Relaxed structures from a DFT study of N2H4 adsorbed on β-Si3N4(0001) with 6.0 OH and 6.0 NH per nm²

They can include metastable forms and reference structures, such as a clean host or a free molecule. Learned potentials proposed many of the starting structures, and made any amorphous part.

A slab (H40N62O9Si45), relaxed in r2SCAN+rVV10 with the first 60 atoms held:
156
Lattice="13.1581 0 0 -6.5791 11.3953 0 0 0 25" pbc="T T F"
H 10.907 0.976 5
H 6.859 1.361 5
H 1.971 1.461 5
H 4.328 4.775 5
H 0.28 5.159 5
H 8.55 5.26 5
H -2.251 8.573 5
H 6.859 8.957 5
H 1.971 9.058 5
H 4.546 1.866 5.36
H -0.657 2.727 5.36
H 9.268 3.005 5.359
H -2.033 5.664 5.36
H 5.922 6.525 5.36
H 2.689 6.803 5.359
H 4.546 9.463 5.36
H -0.657 10.323 5.36
H -3.89 10.602 5.359
N 8.772 0 6.197
Si 10.487 0.212 6.197
Si 7.731 1.379 6.197
Si 1.52 2.207 6.197
N -0.203 2.392 6.197
N 4.609 2.426 6.197
N 8.752 2.779 6.197
N 2.193 3.798 6.197
Si 3.908 4.011 6.197
Si 1.152 5.177 6.197
Si 8.099 6.006 6.197
N -1.97 6.225 6.197
N 6.376 6.191 6.197
N 2.173 6.577 6.197
N -4.386 7.597 6.197
Si -2.672 7.809 6.197
Si 7.731 8.975 6.197
Si 1.52 9.804 6.197
N -0.203 9.989 6.197
N 4.609 10.023 6.197
N -4.406 10.375 6.197
N 4.386 0 7.649
N 10.985 1.02 7.649
N 1.97 1.372 7.649
N 6.782 1.406 7.649
Si 5.059 1.591 7.649
Si -1.152 2.42 7.649
Si 9.251 3.586 7.649
N -2.193 3.799 7.649
N 4.406 4.818 7.649
N 0.203 5.205 7.649
N 8.549 5.171 7.649
Si -1.52 5.389 7.649
Si 5.427 6.218 7.649
Si 2.672 7.384 7.649
N 4.386 7.597 7.649
N -2.173 8.617 7.649
N 1.97 8.969 7.649
N 6.782 9.003 7.649
Si 5.059 9.188 7.649
Si -1.152 10.017 7.649
Si -3.908 11.183 7.649
Si 10.487 0.202 9.1
Si 7.739 1.39 9.096
Si 1.504 2.21 9.095
N -0.221 2.394 9.1
N 4.61 2.41 9.098
N 8.761 2.792 9.098
N 2.193 3.8 9.125
Si 3.913 4 9.1
Si 1.161 5.192 9.101
Si 8.084 6.007 9.097
N -1.963 6.206 9.102
N 6.358 6.199 9.1
N 2.192 6.589 9.101
N -4.384 7.595 9.115
Si -2.664 7.793 9.096
Si 7.739 8.982 9.101
Si 1.505 9.805 9.098
N -0.221 9.994 9.098
N 4.62 10.012 9.103
N -4.392 10.384 9.1
N 2.189 11.393 9.111
N 10.961 1.016 10.544
N 1.959 1.377 10.542
N 6.793 1.431 10.543
N 8.52 5.173 10.547
N -2.16 8.591 10.546
N 1.94 8.969 10.548
Si 5.076 1.587 10.558
Si -1.169 2.4 10.563
Si 9.243 3.602 10.562
N 4.419 4.799 10.551
N 0.223 5.228 10.554
Si -1.497 5.38 10.565
Si 5.415 6.216 10.564
Si 2.671 7.406 10.566
N 6.807 9.018 10.559
Si 5.085 9.207 10.578
Si -1.158 9.999 10.562
Si -3.91 11.198 10.557
N 10.963 3.798 10.662
N 4.391 7.611 10.672
N -2.191 11.391 10.665
N -0.15 2.404 11.934
Si 10.462 0.249 12.024
Si 7.723 1.362 12.009
Si 1.536 2.221 12
N 4.567 2.444 11.966
N 8.744 2.744 11.972
Si 3.896 4.024 12.017
Si 1.15 5.152 12.024
Si 8.119 6.021 12.009
N -2.003 6.238 11.974
N 6.414 6.226 11.972
N 2.183 6.526 11.968
Si -2.682 7.812 12.008
Si 7.727 8.958 12.031
Si 1.546 9.815 12.013
N -0.166 10.008 11.972
N 4.591 10.097 11.955
N -4.393 10.34 11.99
N 8.756 0.004 12.115
N -4.377 7.598 12.118
N 2.2 3.795 12.165
H 4.1 1.822 12.625
H 9.52 2.631 12.626
H -2.477 5.617 12.63
H 2.951 6.443 12.633
H 6.106 6.937 12.635
H -3.585 10.181 12.595
H -0.462 10.736 12.622
H -0.561 2.896 12.72
H 4.381 9.489 12.739
H 1.972 0.375 13.04
H 6.014 1.965 13.228
H 8.464 4.235 13.212
H 5.284 5.206 13.218
H -0.554 5.763 13.241
H 1.871 8.041 13.244
H -1.314 9.016 13.208
O 10.793 1.154 13.328
O 2.045 1.329 13.287
O 6.739 1.324 13.315
O 4.372 4.883 13.323
O 0.183 5.138 13.339
O 8.639 5.187 13.315
O -2.227 8.693 13.308
O 6.782 8.866 13.345
O 2.052 8.991 13.33
H 11.651 1.138 13.84
H 6.517 9.671 13.854
H 0.613 1.001 14.613
N -0.317 0.847 14.998
N 6.049 10.833 15.156
H 5.047 10.693 15.252
H -0.394 1.342 15.882
H 6.491 10.48 16.001

A slab (H40N62O9Si45), relaxed in r2SCAN+rVV10 with the first 60 atoms held:
156
Lattice="13.1581 0 0 -6.5791 11.3953 0 0 0 25" pbc="T T F"
H 10.907 0.976 5
H 6.859 1.361 5
H 1.971 1.461 5
H 4.328 4.775 5
H 0.28 5.159 5
H 8.55 5.26 5
H -2.251 8.573 5
H 6.859 8.957 5
H 1.971 9.058 5
H 4.546 1.866 5.36
H -0.657 2.727 5.36
H 9.268 3.005 5.359
H -2.033 5.664 5.36
H 5.922 6.525 5.36
H 2.689 6.803 5.359
H 4.546 9.463 5.36
H -0.657 10.323 5.36
H -3.89 10.602 5.359
N 8.772 0 6.197
Si 10.487 0.212 6.197
Si 7.731 1.379 6.197
Si 1.52 2.207 6.197
N -0.203 2.392 6.197
N 4.609 2.426 6.197
N 8.752 2.779 6.197
N 2.193 3.798 6.197
Si 3.908 4.011 6.197
Si 1.152 5.177 6.197
Si 8.099 6.006 6.197
N -1.97 6.225 6.197
N 6.376 6.191 6.197
N 2.173 6.577 6.197
N -4.386 7.597 6.197
Si -2.672 7.809 6.197
Si 7.731 8.975 6.197
Si 1.52 9.804 6.197
N -0.203 9.989 6.197
N 4.609 10.023 6.197
N -4.406 10.375 6.197
N 4.386 0 7.649
N 10.985 1.02 7.649
N 1.97 1.372 7.649
N 6.782 1.406 7.649
Si 5.059 1.591 7.649
Si -1.152 2.42 7.649
Si 9.251 3.586 7.649
N -2.193 3.799 7.649
N 4.406 4.818 7.649
N 0.203 5.205 7.649
N 8.549 5.171 7.649
Si -1.52 5.389 7.649
Si 5.427 6.218 7.649
Si 2.672 7.384 7.649
N 4.386 7.597 7.649
N -2.173 8.617 7.649
N 1.97 8.969 7.649
N 6.782 9.003 7.649
Si 5.059 9.188 7.649
Si -1.152 10.017 7.649
Si -3.908 11.183 7.649
N 8.773 0.002 9.122
Si 10.493 0.199 9.099
Si 7.74 1.391 9.1
Si 1.505 2.21 9.099
N -0.221 2.4 9.098
N 4.615 2.406 9.103
N 8.768 2.79 9.098
N 2.194 3.799 9.122
Si 3.916 3.994 9.101
Si 1.162 5.19 9.098
Si 8.082 6.008 9.096
N -1.963 6.211 9.102
N 6.356 6.192 9.101
N 2.189 6.589 9.101
N 8.77 7.596 9.114
Si -2.669 7.798 9.102
Si 7.739 8.987 9.097
Si 1.507 9.806 9.098
N -0.219 9.989 9.096
N 4.614 10.005 9.1
N -4.396 10.388 9.097
N 10.999 0.996 10.55
N 8.521 5.173 10.545
N 1.959 8.979 10.546
N 6.8 9.027 10.549
N 1.938 1.376 10.552
N 6.802 1.433 10.555
Si 5.079 1.578 10.566
Si -1.166 2.411 10.559
Si 9.249 3.607 10.557
N 4.42 4.781 10.558
N 0.225 5.23 10.552
Si -1.495 5.394 10.567
Si 5.414 6.196 10.567
Si 2.668 7.405 10.563
N -2.174 8.594 10.558
Si 5.08 9.182 10.562
Si -1.164 9.997 10.558
Si -3.913 11.203 10.557
N -2.194 11.39 10.644
N -2.191 3.807 10.658
N 4.39 7.593 10.664
N -0.156 10.002 11.933
Si 10.477 0.221 12.017
Si 7.741 1.36 12.016
Si 1.528 2.217 12.019
N -0.173 2.434 11.964
N 4.566 2.421 11.98
N 8.775 2.731 11.96
Si 3.896 4.001 12.025
Si 1.159 5.158 12.018
Si 8.117 6.015 12.01
N 6.412 6.212 11.974
N -1.997 6.251 11.981
N 2.185 6.532 11.97
Si -2.68 7.827 12.034
Si 7.739 8.954 12.01
Si 1.532 9.816 12.012
N 4.573 10.038 11.971
N -4.397 10.335 11.966
N 8.772 7.592 12.122
N 8.78 0 12.154
N 2.195 3.794 12.155
H 9.546 2.64 12.62
H -0.476 3.151 12.623
H -2.472 5.629 12.636
H 2.955 6.446 12.633
H 6.111 6.931 12.631
H 4.098 9.419 12.628
H -3.606 10.243 12.605
H 4.135 1.78 12.651
H -0.564 10.508 12.713
H 1.875 0.414 13.18
H 11.856 1.408 13.23
H 6.008 1.942 13.221
H 8.461 4.232 13.228
H 5.276 5.189 13.234
H -0.554 5.762 13.227
H 6.028 9.555 13.232
O 10.943 1.088 13.32
O 2.005 1.369 13.328
O 6.795 1.383 13.345
O 4.363 4.868 13.328
O 0.176 5.128 13.322
O 8.645 5.182 13.312
H 1.849 8.047 13.26
O 6.761 8.923 13.319
O 2.055 8.993 13.325
O -2.357 8.666 13.383
H -1.515 9.048 13.693
N -2.162 11.302 14.584
H -2.929 10.643 14.653
H -0.189 11.188 14.688
N -0.965 10.564 14.894
H 4.24 0.639 15.268
H -0.914 10.32 15.88

A slab (H40N62O9Si45), relaxed in r2SCAN+rVV10 with the first 60 atoms held:
156
Lattice="13.1581 0 0 -6.5791 11.3953 0 0 0 25" pbc="T T F"
H 10.907 0.976 5
H 6.859 1.361 5
H 1.971 1.461 5
H 4.328 4.775 5
H 0.28 5.159 5
H 8.55 5.26 5
H -2.251 8.573 5
H 6.859 8.957 5
H 1.971 9.058 5
H 4.546 1.866 5.36
H -0.657 2.727 5.36
H 9.268 3.005 5.359
H -2.033 5.664 5.36
H 5.922 6.525 5.36
H 2.689 6.803 5.359
H 4.546 9.463 5.36
H -0.657 10.323 5.36
H -3.89 10.602 5.359
N 8.772 0 6.197
Si 10.487 0.212 6.197
Si 7.731 1.379 6.197
Si 1.52 2.207 6.197
N -0.203 2.392 6.197
N 4.609 2.426 6.197
N 8.752 2.779 6.197
N 2.193 3.798 6.197
Si 3.908 4.011 6.197
Si 1.152 5.177 6.197
Si 8.099 6.006 6.197
N -1.97 6.225 6.197
N 6.376 6.191 6.197
N 2.173 6.577 6.197
N -4.386 7.597 6.197
Si -2.672 7.809 6.197
Si 7.731 8.975 6.197
Si 1.52 9.804 6.197
N -0.203 9.989 6.197
N 4.609 10.023 6.197
N -4.406 10.375 6.197
N 4.386 0 7.649
N 10.985 1.02 7.649
N 1.97 1.372 7.649
N 6.782 1.406 7.649
Si 5.059 1.591 7.649
Si -1.152 2.42 7.649
Si 9.251 3.586 7.649
N -2.193 3.799 7.649
N 4.406 4.818 7.649
N 0.203 5.205 7.649
N 8.549 5.171 7.649
Si -1.52 5.389 7.649
Si 5.427 6.218 7.649
Si 2.672 7.384 7.649
N 4.386 7.597 7.649
N -2.173 8.617 7.649
N 1.97 8.969 7.649
N 6.782 9.003 7.649
Si 5.059 9.188 7.649
Si -1.152 10.017 7.649
Si -3.908 11.183 7.649
N 8.773 0.002 9.124
Si 10.493 0.201 9.1
Si 7.739 1.392 9.101
Si 1.504 2.209 9.099
N -0.222 2.402 9.101
N 4.614 2.406 9.102
N 8.769 2.789 9.1
N 2.192 3.799 9.123
Si 3.914 3.994 9.098
Si 1.159 5.189 9.1
Si 8.085 6.007 9.096
N -1.966 6.209 9.103
N 6.359 6.192 9.099
N 2.19 6.586 9.098
N 8.768 7.596 9.11
Si -2.67 7.798 9.101
Si 7.74 8.987 9.096
Si 1.506 9.807 9.095
N -0.219 9.989 9.098
N 4.615 10.008 9.099
N -4.396 10.39 9.099
N 4.416 4.791 10.55
N 8.522 5.17 10.545
N 1.972 8.977 10.537
N 6.799 9.026 10.545
N 10.998 1 10.551
N 1.942 1.377 10.551
N 6.8 1.428 10.553
Si 5.079 1.578 10.566
Si -1.165 2.414 10.566
Si 9.244 3.601 10.565
N 0.222 5.239 10.556
Si -1.503 5.401 10.575
Si 5.42 6.199 10.563
Si 2.68 7.403 10.551
N -2.183 8.597 10.55
Si 5.082 9.186 10.56
Si -1.165 9.992 10.563
Si -3.914 11.199 10.565
N -2.192 3.809 10.673
N 4.396 7.595 10.66
N -2.195 11.39 10.662
N -0.136 9.994 11.92
Si 10.478 0.226 12.02
Si 7.725 1.346 12.024
Si 1.539 2.222 12.016
N -0.165 2.429 11.971
N 4.569 2.44 11.972
N 8.756 2.723 11.967
Si 3.895 4.016 12.016
Si 1.158 5.168 12.019
Si 8.118 6.016 12.007
N 6.411 6.207 11.973
N -1.999 6.263 11.995
N 2.202 6.538 11.972
Si -2.685 7.848 12.042
Si 7.732 8.952 12.01
Si 1.545 9.814 11.997
N 4.574 10.044 11.967
N -4.409 10.334 11.973
N 2.195 3.805 12.149
N 8.766 7.592 12.109
N 2.203 11.391 12.164
H 4.104 1.819 12.634
H 9.524 2.639 12.633
H -0.47 3.142 12.633
H -2.497 5.64 12.633
H 2.999 6.398 12.596
H 6.114 6.931 12.627
H 4.119 9.422 12.634
H -3.633 10.225 12.63
H -0.578 10.386 12.742
H 1.96 7.981 13.078
H 1.881 0.435 13.226
H 11.856 1.404 13.246
H 8.456 4.239 13.241
H 5.269 5.206 13.232
H -0.58 5.766 13.181
O 10.941 1.088 13.326
O 6.762 1.337 13.343
O 2.061 1.386 13.318
H 6.035 1.975 13.257
O 4.353 4.891 13.317
O 0.174 5.162 13.32
O 8.651 5.188 13.311
O -2.316 8.769 13.308
O 2.045 8.936 13.294
O 6.751 8.902 13.315
H 6.036 9.556 13.255
H -1.545 8.637 13.981
H 0.493 8.592 14.61
H -1.086 10.651 14.853
N -0.401 8.783 15.056
H 0.464 10.591 15.344
N -0.447 10.164 15.472
H -0.466 8.214 15.892
